Relaxed structures from a DFT study of Ge on C's site next to O on C's site in C (Fd-3m)

They can include metastable forms, forms that only their symmetry keeps from distorting, and reference structures, such as a clean host or a free molecule. Many lattices were held, and may come from another functional. Learned potentials proposed many of the starting structures, and made any amorphous part.

A supercell with the defect (214 C, 1 Ge and 1 O atoms, charge -2), relaxed in r2SCAN:
216
Lattice="0 0 10.6793 0 -10.6793 0 10.6793 0 0" pbc="T T T"
C 4.011 -10.228 0.445
C 4.022 -6.659 0.449
C 2.225 -4.877 0.444
C 5.78 -4.899 0.444
C 9.344 -4.888 0.446
C 0.427 -3.088 0.427
C 3.996 -3.107 0.439
C 7.539 -3.134 0.434
C 2.208 -1.31 0.429
C 5.784 -1.333 0.439
C 7.56 -10.208 0.493
C 5.791 -8.456 0.453
C 2.279 -8.406 0.458
C 9.348 -8.388 0.534
C 0.458 -6.652 0.457
C 7.572 -6.669 0.46
C 9.225 -1.363 0.482
C 0.558 -10.057 0.557
C 3.135 -9.327 1.345
C 4.904 -7.558 1.34
C 3.119 -5.77 1.337
C 6.674 -5.783 1.337
C 10.238 -5.766 1.346
C 1.326 -3.982 1.326
C 4.888 -4.001 1.33
C 8.446 -4.004 1.332
C 3.1 -2.211 1.323
C 6.663 -2.227 1.333
C 10.202 -2.202 1.316
C 1.341 -0.401 1.34
C 4.892 -0.441 1.334
C 6.655 -9.348 1.363
C 10.271 -9.264 1.411
C 1.353 -7.535 1.353
C 8.469 -7.513 1.39
C 8.411 -0.455 1.373
C 2.239 -10.221 2.239
C 5.77 -10.23 2.24
C 9.349 -10.222 2.241
C 4.016 -8.446 2.233
C 7.566 -8.443 2.246
C 2.234 -6.655 2.233
C 5.79 -6.673 2.229
C 0.445 -4.877 2.224
C 4.003 -4.887 2.223
C 7.562 -4.894 2.226
C 2.215 -3.1 2.215
C 5.774 -3.116 2.218
C 9.337 -3.111 2.222
C 0.43 -1.31 2.207
C 3.995 -1.33 2.215
C 7.538 -1.334 2.248
C 0.458 -8.406 2.278
C 9.347 -6.64 2.26
C 1.345 -9.327 3.135
C 4.892 -9.342 3.124
C 8.455 -9.339 3.127
C 3.121 -7.556 3.121
C 6.676 -7.563 3.127
C 10.242 -7.534 3.149
C 1.337 -5.77 3.119
C 4.895 -5.783 3.115
C 8.456 -5.773 3.13
C 3.108 -3.997 3.108
C 6.668 -4.009 3.107
C 10.228 -3.998 3.113
C 1.323 -2.211 3.1
C 4.882 -2.226 3.103
C 8.443 -2.229 3.115
C 3.113 -0.435 3.113
C 6.655 -0.449 3.125
C 10.23 -0.436 3.117
C 0.446 -10.228 4.011
C 3.997 -10.232 3.997
C 7.559 -10.237 4.008
C 5.787 -8.455 4.011
C 2.234 -8.446 4.015
C 9.348 -8.45 4.021
C 0.449 -6.659 4.022
C 4.009 -6.672 4.009
C 7.567 -6.678 4.016
C 2.224 -4.887 4.003
C 5.782 -4.9 4.003
C 9.342 -4.896 4.005
C 0.44 -3.107 3.995
C 3.996 -3.115 3.996
C 7.555 -3.129 3.994
C 2.216 -1.329 3.995
C 5.765 -1.341 3.995
C 9.338 -1.338 4
C 6.671 -9.351 4.896
C 3.124 -9.342 4.892
C 10.235 -9.345 4.905
C 1.34 -7.558 4.903
C 4.9 -7.567 4.9
C 8.458 -7.571 4.91
C 3.115 -5.783 4.895
C 6.674 -5.796 4.898
C 10.236 -5.783 4.901
C 1.331 -4.001 4.888
C 4.887 -4.012 4.887
C 8.449 -4.027 4.879
C 3.103 -2.225 4.882
C 6.656 -2.244 4.871
C 10.228 -2.229 4.886
C 8.446 -0.456 4.888
C 1.333 -0.441 4.892
C 4.87 -0.45 4.87
C 5.746 -10.249 5.746
C 9.333 -3.152 5.748
C 7.537 -1.366 5.742
C 2.24 -10.23 5.77
C 9.339 -10.248 5.789
C 0.453 -8.456 5.79
C 4.012 -8.454 5.787
C 7.575 -8.472 5.801
C 2.23 -6.673 5.789
C 5.792 -6.686 5.791
C 9.352 -6.683 5.794
C 0.445 -4.898 5.779
C 4.003 -4.9 5.782
C 7.562 -4.916 5.782
C 2.219 -3.115 5.774
C 5.773 -3.132 5.773
C 0.439 -1.333 5.784
C 3.995 -1.341 5.765
C 8.433 -2.296 6.605
C 6.594 -0.477 6.595
C 4.896 -9.351 6.671
C 8.455 -9.39 6.692
C 1.362 -9.348 6.656
C 3.127 -7.563 6.677
C 6.688 -7.582 6.688
C 10.24 -7.574 6.688
C 1.338 -5.782 6.674
C 4.898 -5.796 6.675
C 8.458 -5.804 6.682
C 3.108 -4.009 6.668
C 6.663 -4.033 6.664
C 10.232 -4.023 6.657
C 1.333 -2.227 6.663
C 4.871 -2.244 6.657
C 10.216 -0.45 6.68
C 3.125 -0.448 6.655
C 7.45 -10.323 7.451
C 7.542 -3.156 7.541
C 0.435 -3.134 7.539
C 5.743 -1.366 7.536
C 9.291 -1.439 7.468
C 2.247 -1.333 7.538
C 0.493 -10.207 7.56
C 4.008 -10.237 7.559
C 5.802 -8.472 7.574
C 9.399 -8.49 7.619
C 2.246 -8.442 7.565
C 0.461 -6.667 7.571
C 4.017 -6.677 7.566
C 7.582 -6.704 7.582
C 2.227 -4.894 7.561
C 5.783 -4.916 7.562
C 9.345 -4.908 7.563
C 3.994 -3.129 7.555
C 8.223 -0.686 8.22
C 10.458 -9.241 8.447
C 1.332 -4.004 8.446
C 4.881 -4.026 8.449
C 8.447 -4.019 8.447
C 6.607 -2.293 8.433
C 10.221 -2.25 8.407
C 3.115 -2.228 8.443
C 1.372 -0.454 8.413
C 4.888 -0.456 8.446
C 6.692 -9.39 8.455
C 3.127 -9.338 8.455
C 4.91 -7.572 8.458
C 8.488 -7.602 8.488
C 1.392 -7.511 8.469
C 3.132 -5.772 8.456
C 6.683 -5.804 8.458
C 10.241 -5.786 8.459
O 8.865 -10.467 8.831
C 0.482 -1.364 9.227
C 2.241 -10.222 9.349
C 5.789 -10.248 9.34
C 0.535 -8.386 9.348
C 4.021 -8.45 9.347
C 2.262 -6.639 9.346
C 0.447 -4.888 9.343
C 4.007 -4.895 9.341
C 7.563 -4.908 9.344
C 5.75 -3.15 9.332
C 2.223 -3.111 9.337
C 9.334 -3.12 9.334
C 7.472 -1.433 9.294
C 4 -1.337 9.338
C 7.622 -8.495 9.397
C 5.796 -6.683 9.352
C 9.36 -6.68 9.36
Ge 10.033 -0.036 10.038
C 4.904 -9.345 10.235
C 6.689 -7.576 10.24
C 3.149 -7.534 10.242
C 1.346 -5.765 10.238
C 4.902 -5.783 10.235
C 8.459 -5.786 10.24
C 3.113 -3.998 10.227
C 6.657 -4.023 10.231
C 10.228 -3.996 10.228
C 8.407 -2.25 10.222
C 1.316 -2.202 10.202
C 4.886 -2.228 10.227
C 3.116 -0.435 10.23
C 6.679 -0.449 10.218
C 1.411 -9.264 10.271
C 10.257 -7.542 10.257
C 8.448 -9.249 10.455
